Relaxed surfaces of Hf2MoTl (Fm-3m)

Miller indices refer to the conventional cell with roughly a = 6.9 Å. A slab's termination, or an adsorbate's site, needn't be the most stable one. Unless it was free, the lattice is the bulk crystal's, which may come from another functional.

A (110) slab (6 Hf, 3 Mo and 3 Tl atoms), relaxed in RPBE:
12
Lattice="4.8916 0 0 0 6.9177 0 0 0 19.8916" pbc="T T F"
Tl 0 3.459 6.845
Hf 2.446 1.728 7.611
Hf 2.446 5.19 7.611
Mo 0 0 7.723
Tl 2.446 0 9.946
Hf 0 1.774 9.946
Mo 2.446 3.459 9.946
Hf 0 5.144 9.946
Mo 0 0 12.169
Hf 2.446 1.728 12.28
Hf 2.446 5.19 12.28
Tl 0 3.459 13.047

A (110) slab with N added as an adsorbate (12 Hf, 6 Mo, 1 N and 6 Tl atoms), relaxed in RPBE with the first 16 atoms held:
25
Lattice="4.8916 6.9177 0 -4.8916 6.9177 0 0 0 19.8916" pbc="T T F"
Tl 0 3.459 5.595
Tl 0 10.377 5.595
Hf -2.446 5.19 6.361
Hf 2.446 5.19 6.361
Hf -2.446 8.645 6.361
Hf 2.446 8.645 6.361
Mo 0 0 6.473
Mo 0 6.918 6.473
Hf 0 1.774 8.696
Mo -2.446 3.459 8.696
Mo 2.446 3.459 8.696
Hf 0 5.144 8.696
Tl -2.446 6.918 8.696
Tl 2.446 6.918 8.696
Hf 0 8.692 8.696
Hf 0 12.062 8.696
Mo 0.13 6.918 10.94
Hf 2.438 5.191 11.037
Mo 4.753 6.919 10.974
Hf 2.435 8.645 11.036
Hf -2.429 5.223 11.142
Hf -2.428 8.613 11.14
Tl 0.008 3.471 11.7
Tl 0.007 10.362 11.709
N -3.289 6.918 11.917

A (110) slab with N added as an adsorbate (12 Hf, 6 Mo, 1 N and 6 Tl atoms), relaxed in RPBE with the first 16 atoms held:
25
Lattice="4.8916 6.9177 0 -4.8916 6.9177 0 0 0 19.8916" pbc="T T F"
Tl 0 3.459 5.595
Tl 0 10.377 5.595
Hf -2.446 5.19 6.361
Hf 2.446 5.19 6.361
Hf -2.446 8.645 6.361
Hf 2.446 8.645 6.361
Mo 0 0 6.473
Mo 0 6.918 6.473
Hf 0 1.774 8.696
Mo -2.446 3.459 8.696
Mo 2.446 3.459 8.696
Hf 0 5.144 8.696
Tl -2.446 6.918 8.696
Tl 2.446 6.918 8.696
Hf 0 8.692 8.696
Hf 0 12.062 8.696
Mo -4.814 6.922 10.941
Mo -0.077 6.922 10.941
Hf -2.446 5.004 11.102
Hf 2.446 5.32 11.111
Hf 2.446 8.523 11.108
Hf -2.446 8.837 11.102
N -2.446 6.92 11.702
Tl 0.003 3.467 11.772
Tl -0.003 10.385 11.772
